Trigonal CdScSbS from first principles

This crystal was modelled from CdInSbS (R3m; itself a constructed crystal) by replacing In by Sc.

We optimised the atoms and lattice with plane-wave PBEsol in VASP, keeping the symmetry. We then ran the hybrid HSE06 (VASP) on the result. For comparison we relaxed it with the machine-learned potential MACE-MPA-0 and r2SCAN (GPAW).

Computing times, on virtual CPUs of a shared Intel Xeon server
Method | k-points | One run
PBEsol (VASP) | 10×10×10 | not given
r2SCAN (GPAW) | 10×10×10 | 7.7 min on 8 CPUs
HSE06 (VASP) | 10×10×10 | not given
B3PW91 (VASP) | 4×4×4 | not given
MACE-MPA-0 | n/a | under 1 s on 1 CPU
One run is the wall time to compute the 4-atom cell from scratch, at fixed geometry with those k-points, plus any analysis of its bands, orbitals and charges, which differs between methods. HSE06 (VASP) takes its exact exchange from every second k-point along each axis. Semilocal runs correct the energies, forces and stresses of B3PW91 (VASP) for a coarse k-mesh, and a single run's time leaves them out.

Spin-orbit coupling is left out of the properties listed below, though the crystal holds Sb. The formation energy's elemental references include the S8 molecule.

Band gap (eV): PBEsol gives 0.27, HSE06 gives 1.08, r2SCAN gives 0.78
Formation energy (eV/atom): PBEsol gives −0.551, MACE-MPA-0 gives −0.578, r2SCAN gives −0.784
Volume per atom (Å³): PBEsol gives 29.28, MACE-MPA-0 gives 30.95, r2SCAN gives 30.19
Bulk modulus (GPa): PBEsol gives 45, MACE-MPA-0 gives 33
Harmonic-mean electron mass (m_e): r2SCAN gives 0.244
Shear modulus (GPa): PBEsol gives 8, MACE-MPA-0 gives 8
Debye temperature from elasticity (K): PBEsol gives 150, MACE-MPA-0 gives 147

The hybrid B3PW91 in the program VASP disagrees on the band gap, giving 1.51 eV.

At 0 K, PBEsol finds no imaginary vibration at the zone centre.

The crystal is trigonal (R3m). Its primitive cell in extended XYZ format, in Å:
4
Lattice="4.3131 0 0 -2.1565 -3.7352 0 0 2.4902 -7.2709" pbc="T T T"
S 0 -2.49 -0.841
Cd 0 0 -0.002
Sc 0 -2.49 -3.304
Sb 2.157 -1.245 -4.531

Sc has 1 S at 2.46 and 3 Sb at 2.78 Å; Cd has 3 S at 2.63 and 1 Sb at 2.74 Å.